Relaxed surfaces of C3Ti4Al2 (P-3m1)

Miller indices refer to the conventional cell with roughly a = 3.1 Å, c = 14.2 Å. A slab's termination, or an adsorbate's site, needn't be the most stable one. Unless it was free, the lattice is the bulk crystal's, which may come from another functional.

A (0001) slab with H added as an adsorbate (Al8C12HTi16), relaxed in RPBE with the first 20 atoms held:
37
Lattice="6.1855 0 0 -3.0927 5.3568 0 0 0 26.5982" pbc="T T F"
Al 1.546 0.893 6.14
Al 4.639 0.893 6.14
Al 0 3.571 6.14
Al 3.093 3.571 6.14
Ti 0 0 8.414
Ti 3.093 0 8.414
Ti -1.546 2.678 8.414
Ti 1.546 2.678 8.414
C 0 1.786 9.491
C 3.093 1.786 9.491
C -1.546 4.464 9.491
C 1.546 4.464 9.491
Ti 1.546 0.893 10.841
Ti 4.639 0.893 10.841
Ti 0 3.571 10.841
Ti 3.093 3.571 10.841
C 0 0 12.049
C 3.093 0 12.049
C -1.546 2.678 12.049
C 1.546 2.678 12.049
Ti 0 1.786 13.251
Ti 3.093 1.784 13.261
Ti -1.545 4.465 13.261
Ti 1.545 4.465 13.261
C 1.552 0.889 14.616
C 4.633 0.889 14.616
C 0 3.578 14.616
C 3.093 3.571 14.602
Ti 0 0.007 15.674
Ti 3.093 0 15.729
Ti -1.541 2.675 15.674
Ti 1.541 2.675 15.674
Al 3.093 1.931 17.932
Al -1.672 4.391 17.932
Al 1.672 4.391 17.932
Al 0 1.786 18.004
H 0 1.786 19.614

A (0001) slab with H added as an adsorbate (Al8C12HTi16), relaxed in RPBE with the first 20 atoms held:
37
Lattice="6.1855 0 0 -3.0927 5.3568 0 0 0 26.5982" pbc="T T F"
Al 1.546 0.893 6.14
Al 4.639 0.893 6.14
Al 0 3.571 6.14
Al 3.093 3.571 6.14
Ti 0 0 8.414
Ti 3.093 0 8.414
Ti -1.546 2.678 8.414
Ti 1.546 2.678 8.414
C 0 1.786 9.491
C 3.093 1.786 9.491
C -1.546 4.464 9.491
C 1.546 4.464 9.491
Ti 1.546 0.893 10.841
Ti 4.639 0.893 10.841
Ti 0 3.571 10.841
Ti 3.093 3.571 10.841
C 0 0 12.049
C 3.093 0 12.049
C -1.546 2.678 12.049
C 1.546 2.678 12.049
Ti 0 1.78 13.267
Ti 3.093 1.786 13.26
Ti -1.552 4.467 13.267
Ti 1.552 4.467 13.267
C 1.539 0.888 14.612
C 4.647 0.888 14.612
C 0 3.571 14.59
C 3.093 3.58 14.612
Ti 3.093 0.002 15.672
Ti 1.548 2.678 15.672
Ti 4.638 2.678 15.672
Ti 0 0 15.762
Al 3.093 1.786 17.907
Al 0 1.971 17.934
Al -1.385 4.371 17.934
Al 1.385 4.371 17.934
H 0 0 17.961

A (0001) slab with N added as an adsorbate (Al8C12NTi16), relaxed in RPBE with the first 20 atoms held:
37
Lattice="6.1855 0 0 -3.0927 5.3568 0 0 0 26.5982" pbc="T T F"
Al 1.546 0.893 6.14
Al 4.639 0.893 6.14
Al 0 3.571 6.14
Al 3.093 3.571 6.14
Ti 0 0 8.414
Ti 3.093 0 8.414
Ti -1.546 2.678 8.414
Ti 1.546 2.678 8.414
C 0 1.786 9.491
C 3.093 1.786 9.491
C -1.546 4.464 9.491
C 1.546 4.464 9.491
Ti 1.546 0.893 10.841
Ti 4.639 0.893 10.841
Ti 0 3.571 10.841
Ti 3.093 3.571 10.841
C 0 0 12.049
C 3.093 0 12.049
C -1.546 2.678 12.049
C 1.546 2.678 12.049
Ti 0 1.778 13.261
Ti 3.093 1.786 13.256
Ti -1.553 4.468 13.261
Ti 1.553 4.468 13.261
C 1.54 0.889 14.614
C 4.645 0.889 14.614
C 0 3.571 14.598
C 3.093 3.578 14.614
Ti -1.543 2.681 15.672
Ti 1.542 2.681 15.672
Ti 0 5.352 15.672
Ti 0 0 15.758
Al 3.089 1.784 17.84
Al 0 1.842 17.98
Al -1.498 4.436 17.98
Al 1.501 4.438 17.98
N 0.003 0.002 18.35
